Relaxed structures: amorphous Hf64Lu36 oxynitride with 50% N

A learned potential made each cell by melting and quenching, and DFT then relaxed it at 0 K.

A cell of the glass, with its volume free (Hf27Lu15N31O30), relaxed in r2SCAN+rVV10:
103
Lattice="11.2536 0 0 0 11.2536 0 0 0 11.2536" pbc="T T T"
N 8.031 5.008 0.044
Lu 7.309 1.065 0.351
Lu 9.378 9.651 0.396
O 11.173 11.15 0.489
O 4.291 10.725 0.55
N 2.196 3.327 0.707
Hf 0.157 1.919 0.873
Hf 3.494 1.383 1.001
N 9.174 2.237 0.99
N 5.454 2.265 1.179
Hf 7.228 6.78 1.309
Hf 0.605 7.571 1.274
N 5.385 7.804 1.278
N 9.473 6.998 1.401
Hf 4.682 4.249 1.52
Hf 10.086 5.013 1.631
N 7.682 10.465 1.657
O 1.779 0.99 1.977
Lu 5.646 9.8 2.011
O 3.295 5.617 2.195
N 6.105 5.304 2.363
N 1.929 8.733 2.45
N 0.611 5.81 2.451
Hf 0.648 10.574 2.5
N 11.142 3.246 2.557
Hf 1.871 4.062 2.635
N 10.43 9.106 2.645
O 4.487 0.276 3.038
Hf 9.237 2.36 3.072
N 3.838 3.141 3.241
Lu 4.66 6.964 3.203
N 10.368 0.623 3.271
Hf 5.702 1.877 3.33
N 7.429 7.392 3.333
Hf 8.766 10.57 3.417
N 9.194 5.173 3.508
Hf 9.461 7.428 3.546
O 7.332 3.268 3.63
N 7.603 0.907 4.026
O 5.186 8.997 3.997
Hf 7.246 5.288 4.094
Hf 1.226 8.413 4.393
Lu 3.546 10.287 4.527
Lu 10.9 4.706 4.621
N 1.279 10.51 4.59
O 1.482 3.318 4.813
O 8.756 9.204 4.933
O 5.659 6.238 5.023
O 9.696 2.694 5.144
Lu 0.344 1.277 5.188
N 11.095 7.098 5.17
Hf 3.51 3.05 5.311
N 5.477 2.219 5.43
Lu 6.728 8.242 5.424
O 2.889 8.249 5.521
Hf 7.671 2.307 5.598
O 8.36 6.739 5.91
O 7.393 4.319 6.133
O 3.492 4.827 6.172
O 4.467 10.289 6.471
O 10.868 4.626 6.781
Lu 9.749 8.423 6.76
Lu 5.513 5.308 6.931
Lu 1.611 5.534 6.892
Hf 5.133 0.847 7.011
O 7.371 0.99 7.041
N 3.264 1.706 6.95
O 5.264 7.508 7.225
Hf 8.825 5.388 7.346
N 0.192 1.322 7.38
Hf 3.558 8.592 7.471
N 7.676 9.094 7.677
O 2.245 7.144 7.988
O 10.957 9.537 8.138
Hf 11.117 3.073 8.196
O 10.153 6.8 8.263
O 4.965 3.595 8.386
O 9.163 3.649 8.437
N 7.16 5.902 8.531
Hf 7.602 10.955 8.52
Hf 3.212 2.678 8.709
N 1.707 4.103 8.671
N 5.648 0.032 8.917
Hf 6.613 7.873 8.885
N 2.326 9.702 8.935
Lu 0.554 0.051 9.125
Hf 0.856 8.174 9.22
O 4.694 8.491 9.501
Lu 6.33 4.324 9.932
Hf 3.949 10.656 9.872
O 7.352 2.458 9.994
O 11.013 2.129 10.062
N 2.957 1.197 10.153
O 8.596 11.091 10.2
Lu 9.41 6.655 10.341
Hf 9.074 3.383 10.525
O 7.684 7.991 10.638
Hf 1.491 4.827 10.652
N 10.762 4.757 10.845
N 10.88 8.362 10.778
O 4.595 5.164 10.886
N 1.798 6.841 10.865
Lu 3.937 7.186 11.102

A cell of the glass, with its volume free (Hf25Lu14N28O29), relaxed in r2SCAN+rVV10:
96
Lattice="11.0513 0 0 0 11.0513 0 0 0 11.0513" pbc="T T T"
N 5.197 3.319 0.027
N 2.287 1.569 0.104
O 4.991 10.552 0.163
Hf 7.746 7.208 0.33
Lu 2.485 6.306 0.796
O 7.46 0.903 0.921
Hf 10.607 9.052 0.873
Hf 10.436 5.864 1.05
N 6.569 5.509 1.061
O 10.64 1.814 1.217
O 6.521 8.579 1.198
N 0.688 7.495 1.512
Hf 1.23 0.503 1.61
N 9.348 4.14 1.694
Hf 5.23 4.288 1.799
Lu 6.05 10.692 2.036
N 0.976 4.801 2.059
N 8.837 7.04 2.092
Lu 9.068 0.607 2.274
N 10.75 10.236 2.431
N 3.801 5.612 2.503
Hf 10.82 3.225 2.76
O 2.488 10.262 2.841
Hf 7.917 5.075 2.852
O 6.519 3.57 3.131
O 1.357 1.799 3.246
O 7.815 10.262 3.324
N 4.92 0.896 3.376
Hf 7.418 8.246 3.371
Lu 1.193 8.669 3.379
N 5.219 8.878 3.548
Hf 2.236 4.992 3.705
N 6.499 6.425 3.792
O 9.536 1.905 3.855
Hf 4.625 7.086 4.138
Hf 4.018 10.501 4.267
N 2.406 6.923 4.41
Lu 5.264 2.611 4.645
O 8.682 5.078 4.743
O 0.451 3.85 4.762
N 3.21 3.517 4.959
Hf 1.72 2.094 5.152
O 8.069 8.054 5.349
N 0.372 8.835 5.409
N 2.749 0.385 5.719
Lu 9.279 0.857 5.669
Hf 7.081 6.014 5.832
N 5.797 4.487 5.935
O 5.242 10.41 6.082
Lu 9.882 4.226 6.292
Hf 1.536 7.053 6.271
O 5.47 7.349 6.327
O 0.195 1.273 6.466
O 8.427 2.524 6.499
Hf 9.768 8.409 6.534
Hf 1.341 10.103 6.762
O 8.634 10.232 6.812
N 5.206 2.137 6.866
Hf 3.861 4.03 6.961
N 10.747 6.407 7.043
Lu 6.649 9.24 7.131
Hf 4.16 0.488 7.328
Hf 6.833 3.353 7.389
N 2.666 5.7 7.357
N 2.42 8.48 7.434
N 8.046 5.128 7.515
Lu 4.17 7.175 8.137
N 10.837 9.558 8.07
N 2.398 3.041 8.169
O 8.489 7.95 8.194
O 2.227 0.09 8.352
Lu 0.606 1.648 8.621
O 5.137 4.6 8.574
O 4.998 9.227 8.617
Hf 1.307 4.846 8.749
Hf 9.351 6.146 8.657
N 10.621 3.741 8.755
O 7.156 10.704 8.9
Hf 9.106 10.22 9.046
O 4.388 1.203 9.293
Lu 1.233 8.357 9.413
O 7.423 3.009 9.464
O 9.745 0.998 9.564
O 6.179 6.955 9.86
O 0.299 6.402 9.985
Hf 3.412 2.875 10.117
Hf 6.475 4.779 10.127
Lu 6.342 1.176 10.202
Lu 3.018 10.798 10.3
O 2.461 4.708 10.399
N 3.313 7.885 10.389
Lu 9.386 3.018 10.531
N 8.736 5.557 10.514
Hf 5.165 8.634 10.547
O 8.968 8.918 10.677
N 1.008 10.034 10.958

A cell of the glass, with its volume free (Hf25Lu15N29O29), relaxed in r2SCAN+rVV10:
98
Lattice="11.0785 0 0 0 11.0785 0 0 0 11.0785" pbc="T T T"
O 3.025 0.178 0.163
N 1.928 2.822 0.19
N 0.745 9.718 0.416
O 4.832 2.752 0.547
O 0.575 6.553 0.48
Lu 7.533 7.205 0.937
Hf 9.781 10.013 0.918
Hf 1.152 4.596 1.166
O 3.88 8.605 1.229
O 5.84 0.106 1.254
Lu 1.335 0.793 1.448
O 7.413 2.403 1.432
N 10.159 0.878 1.818
Lu 9.462 2.904 1.759
O 5.799 6.034 1.86
N 2.585 6.053 1.942
O 8.023 9.037 2.006
Hf 5.673 2.002 2.145
Lu 0.925 8.108 2.154
Hf 4.269 7.12 2.621
N 10.455 9.443 2.798
N 0.238 3.983 2.903
O 8.308 6.447 3.004
Lu 6.501 10.14 3.063
O 5.163 3.514 3.31
N 1.721 0.666 3.571
O 8.351 3.804 3.66
O 5.499 8.463 3.703
O 5.38 0.843 3.805
Lu 6.564 5.098 3.796
Hf 9.887 5.269 3.799
N 10.892 7.021 3.788
Hf 9.091 8.252 3.778
O 2.324 8.442 3.796
Hf 10.097 0.073 3.885
O 4.076 6.308 4.442
N 8.218 10.45 4.369
Lu 1.094 2.46 4.532
Lu 1.891 6.349 4.493
Hf 1.929 10.135 4.889
Hf 4.815 2.343 5.009
O 10.138 1.814 5.062
O 2.993 3.213 5.392
N 0.015 10.151 5.54
O 6.627 6.196 5.591
Lu 5.129 7.773 5.72
O 6.369 3.259 5.758
N 9.771 5.037 5.806
N 8.641 8.091 5.843
Lu 8.599 3.099 5.896
Hf 7.792 10.111 6.372
O 1.26 1.406 6.467
N 1.197 6.703 6.519
N 3.169 9.507 6.461
Lu 10.635 8.396 6.678
N 4.689 1.356 6.788
Hf 8.161 6.285 6.865
O 7.971 1.136 6.976
N 6.065 9.392 7.244
Lu 10.365 0.812 7.294
Hf 2.788 2.329 7.283
Hf 0.108 5.047 7.336
N 4.155 6.72 7.47
O 7.588 4.377 7.601
Hf 2.451 7.972 7.672
O 9.194 9.89 7.826
Hf 4.483 10.629 7.778
Hf 6.232 2.64 7.881
N 10.095 3.114 8.075
N 1.708 3.848 8.24
O 7.317 7.262 8.433
N 9.89 6.146 8.459
Hf 3.409 5.18 8.598
N 0.692 8.81 8.633
O 2.732 0.812 8.69
N 4.433 3.342 8.743
Hf 5.395 7.604 8.977
O 0.199 0.747 9.347
O 1.852 6.417 9.259
Hf 8.793 4.261 9.438
N 3.597 9.023 9.372
Hf 8.076 9.077 9.445
N 5.305 0.483 9.586
Hf 0.424 2.772 9.616
N 7.204 2.968 9.683
Hf 1.552 10.311 9.712
Hf 10.9 7.313 9.841
N 4.529 6.064 10.123
Hf 3.654 1.913 10.251
O 8.564 10.774 10.448
N 6.327 8.674 10.558
Lu 7.089 1.108 10.692
N 9.275 8.173 10.741
O 7.768 5.435 10.825
Lu 5.875 4.492 10.855
N 10.348 3.854 10.964
Lu 2.861 7.177 11.004
Hf 4.734 9.969 10.968

A cell of the glass, with its volume free (Hf27Lu14N30O30), relaxed in r2SCAN+rVV10:
101
Lattice="11.0454 0 0 0 11.0454 0 0 0 11.0454" pbc="T T T"
O 5.342 3.583 0.019
Hf 9.209 3.334 0.098
Hf 0.747 1.569 0.294
Hf 9.143 6.956 0.307
Lu 0.579 8.986 0.25
N 7.653 2.034 0.452
N 5.47 7.32 0.531
O 4.577 10.437 0.725
N 8.323 5.163 0.877
O 7.773 8.512 1.1
Lu 3.395 7.058 1.368
N 9.559 0.08 1.501
O 0.436 5.683 1.499
N 10.436 2.729 1.584
O 10.121 8.029 1.783
Lu 1.57 3.995 2.023
Hf 4.916 1.049 2.149
O 1.774 8.214 2.103
O 1.558 0.93 2.186
Hf 6.397 7.43 2.414
Hf 7.863 1.255 2.478
N 6.63 10.754 2.452
O 3.53 2.666 2.574
O 3.131 5.398 2.671
Hf 9.065 9.474 2.838
Lu 8.096 4.329 2.932
Hf 10.724 1.16 3.119
O 6.366 5.569 3.06
O 4.761 8.357 3.124
N 6.273 2.474 3.185
Lu 2.265 9.907 3.202
O 0.119 9.981 3.206
Lu 0.326 6.985 3.289
Lu 4.736 4.324 3.496
N 4.123 0.221 3.809
O 9.294 2.715 4.043
O 0.954 3.095 3.974
N 7.445 8.388 3.984
N 9.353 5.637 4.129
N 9.198 0.118 4.204
Hf 2.55 1.721 4.166
Hf 5.897 9.774 4.26
O 10.038 8.308 4.663
O 1.064 0.549 4.818
Hf 10.582 4.265 5.036
O 1.865 9.048 5.125
N 1.067 5.691 5.218
Lu 5.594 1.8 5.34
Hf 8.527 7.059 5.363
Hf 10.827 10.06 5.382
O 6.821 0.108 5.592
O 4.68 4.877 5.58
N 3.481 2.37 5.78
Lu 8.692 1.589 5.861
O 5.037 9.236 6.123
O 6.981 3.112 6.18
Lu 2.76 4.453 6.397
N 7.242 5.955 6.709
Hf 3.131 9.073 6.652
O 10.078 0.285 6.823
N 9.848 3.494 6.844
Hf 0.84 6.67 6.986
N 9.812 6.605 7.071
Hf 5.806 4.476 7.241
O 7.947 8.828 7.32
O 0.243 8.965 7.28
N 2.812 7.344 7.54
O 5.558 1.322 7.668
Lu 6.396 10.384 7.696
Hf 3.525 1.7 7.819
O 1.463 1.829 7.869
Hf 8.793 5.026 7.886
O 2.881 10.586 7.987
N 1.186 4.941 8.075
Hf 6.627 7.39 8.114
N 3.94 3.695 8.156
Hf 0.13 3.186 8.409
Hf 9.634 8.265 8.537
Lu 0.408 10.961 8.475
N 5.355 5.955 8.762
O 7.151 3.743 8.925
N 5.251 8.897 9.081
Hf 3.804 7.191 9.338
N 8.021 6.961 9.51
O 9.942 4.516 9.571
N 9.975 9.865 9.717
Hf 6.178 2.004 9.832
N 6.956 11.008 9.826
N 4.075 1.482 9.924
N 10.232 1.745 9.851
N 10.764 7.319 10.085
Hf 3.359 10.509 10.078
Hf 3.544 3.767 10.156
Lu 0.896 5.525 10.322
N 1.475 10.895 10.502
Hf 8.9 0.273 10.598
Lu 6.404 5.426 10.641
N 3.061 5.738 10.637
O 2.753 8.522 10.603
N 1.61 3.309 10.822
Hf 6.119 9.324 10.982

A cell of the glass, with its volume free (Hf25Lu15N29O29), relaxed in r2SCAN+rVV10:
98
Lattice="10.988 0 0 0 10.988 0 0 0 10.988" pbc="T T T"
O 1.856 10.46 0.007
O 3.696 7.662 0.235
N 8.935 4.127 0.39
Hf 10.958 3.275 0.721
Hf 7.584 10.719 0.783
Lu 3.552 0.697 0.933
N 0.508 7.189 0.926
Hf 0.152 0.351 0.989
N 1.775 2.075 1.103
O 5.92 6.167 1.077
Hf 7.899 5.697 1.239
Hf 9.532 8.325 1.494
Hf 5.31 4.009 1.65
N 3.416 4.898 1.686
Lu 5.296 8.335 1.823
N 7.549 9.07 1.918
N 9.867 1.596 2.067
Hf 1.803 6.25 2.235
N 0.683 4.432 2.393
O 7.2 0.855 2.504
N 4.457 2.29 2.452
N 4.37 10.317 2.513
Hf 2.462 3.193 2.609
N 9.002 6.662 2.647
O 1.249 0.139 2.74
N 7.031 4.415 2.847
Hf 8.124 2.677 3.042
N 10.243 9.3 3.149
O 3.022 7.648 3.238
Hf 5.337 0.737 3.612
O 5.647 7.46 3.752
Lu 2.625 9.823 3.767
Lu 8.152 10.064 3.778
Hf 10.925 1.279 3.915
O 0.852 6.395 4.102
O 9.569 3.075 4.333
Lu 7.41 6.36 4.262
Hf 10.232 7.64 4.332
Hf 0.031 4.485 4.398
N 1.312 2.787 4.457
O 6.781 2.351 4.685
O 3.753 0.644 4.843
O 3.593 4.972 4.989
Hf 4.134 6.96 4.98
O 8.272 8.294 5.006
O 9.311 0.537 5.076
O 9.455 5.795 5.231
O 0.931 0.083 5.35
N 6.493 10.529 5.274
Lu 5.537 3.943 5.594
O 3.492 8.863 5.598
N 5.994 6.081 6.023
Lu 2.308 1.635 6.051
N 10.878 8.386 6.198
Hf 10.402 10.3 6.449
Lu 7.647 1.414 6.468
Lu 4.577 10.532 6.52
O 3.897 3.09 6.703
O 0.561 4.687 6.731
Hf 7.278 9.105 6.68
O 2.826 6.667 6.765
Hf 2.611 4.734 6.925
Lu 10.171 6.364 7.211
Lu 1.945 8.573 7.171
O 2.666 10.918 7.406
O 5.656 1.288 7.549
N 8.548 10.37 7.617
O 8.254 7.507 7.684
N 6.535 3.791 7.799
O 1.545 2.525 7.86
Hf 6.932 5.883 7.852
N 9.115 2.292 8.023
N 5.774 9.516 8.028
O 0.122 10.478 8.346
Hf 10.811 3.427 8.487
Hf 4.816 3.053 8.695
N 9.129 5.014 8.684
O 3.472 4.586 8.761
O 3.08 8.682 8.902
N 0.193 7.44 9.008
Hf 9.381 0.682 9.222
Lu 1.822 0.782 9.172
N 5.69 6.622 9.195
Lu 9.348 8.645 9.207
Hf 5.913 0.249 9.3
Hf 4.942 8.422 9.546
Hf 7.829 3.42 9.591
O 4.11 1.242 9.761
N 7.53 1.231 10.112
N 0.634 4.384 10.114
N 10.885 1.668 10.192
Hf 10.472 6 10.342
Lu 4.257 5.628 10.534
Lu 1.733 8.375 10.523
N 5.703 3.695 10.569
O 8.741 7.16 10.815
N 5.801 9.887 10.863
N 9.523 10.098 10.983

A cell of the glass, with its volume free (Hf27Lu14N30O30), relaxed in r2SCAN+rVV10:
101
Lattice="11.0494 0 0 0 11.0494 0 0 0 11.0494" pbc="T T T"
N 8.666 6.22 0.103
O 3.301 1.96 0.157
Hf 9.782 1.235 0.294
N 2.371 9.702 0.332
O 3.448 6.321 0.551
N 0.599 6.819 0.608
N 5.077 10.17 0.68
N 6.22 4.906 0.79
Hf 10.398 5.144 0.8
Lu 4.923 3.179 0.944
Hf 1.576 2.757 1.03
N 10.107 10.162 1.004
Hf 6.694 0.182 1.106
Hf 3.35 0.197 1.349
Lu 4.62 8.206 1.669
Hf 7.475 6.079 1.769
Lu 0.821 8.632 1.775
O 6.798 7.963 1.875
O 3.198 3.809 2.083
N 5.696 1.578 2.176
O 0.418 4.118 2.333
O 8.878 4.688 2.311
Lu 2.091 5.753 2.251
N 9.5 1.514 2.424
N 1.838 1.236 2.522
O 2.621 7.883 2.729
N 7.347 10.42 2.889
Hf 9.475 10.579 2.875
Lu 7.762 2.879 3.134
O 3.943 10.382 3.108
O 0.05 6.981 3.399
O 0.367 9.832 3.643
O 5.687 4.067 3.657
O 5.16 7.779 3.826
Lu 0.017 2.505 3.912
O 7.67 6.483 3.916
O 3.392 5.689 4.021
Hf 7.024 8.664 3.959
Hf 5.561 0.53 4.058
Hf 3.763 3.603 4.094
Hf 2.257 0.149 4.21
Lu 9.663 5.519 4.167
O 8.974 9.048 4.591
Hf 3.273 7.73 4.673
O 6.974 1.784 4.83
O 1.675 3.639 4.781
N 3.814 1.477 4.894
N 9.242 3.474 4.863
Lu 5.765 5.793 4.977
Hf 10.936 8.348 4.962
O 6.118 10.049 5.331
O 2.819 9.607 5.431
N 0.866 1.038 5.454
O 9.819 6.715 5.978
N 1.529 7.352 6.067
N 3.813 4.054 6.249
N 4.276 6.862 6.245
Hf 2.311 2.424 6.309
Hf 8.037 2.647 6.341
O 6.929 7.464 6.378
O 6.677 4.359 6.484
N 10.818 9.376 6.831
O 9.019 0.923 6.946
Hf 2.709 5.675 6.947
Lu 8.389 9.104 6.907
Hf 11.017 0.456 7.249
Lu 8.176 5.799 7.285
Hf 2.166 9.118 7.308
Lu 5.132 0.016 7.424
N 6.542 1.834 7.732
O 3.749 1.92 7.741
Hf 5.201 3.382 7.739
Hf 10.957 7.219 7.707
Hf 5.311 7.523 7.817
N 1.051 2.249 7.922
N 4.092 9.139 7.958
O 8.868 3.849 8.13
N 0.868 5.486 8.213
N 7 9.902 8.427
N 1.629 10.739 8.426
N 9.078 7.605 8.462
N 3.67 6.01 8.731
Hf 7.879 0.62 8.808
Lu 10.968 3.663 9.008
N 6.777 6.004 8.962
O 1.281 8.086 9.022
O 9.874 0.222 9.284
Hf 2.411 1.339 9.31
O 4.259 0.297 9.445
O 5.309 3.705 9.732
Hf 7.688 7.569 9.946
Hf 4.068 9.481 10.04
Lu 7.656 4.061 10.12
Hf 1.835 6.185 10.076
Lu 0.418 9.941 10.099
N 5.455 7.867 10.248
Hf 5.005 5.849 10.303
N 0.739 1.409 10.735
N 7.709 1.387 10.741
N 1.173 4.374 10.776
O 9.638 3.431 10.869
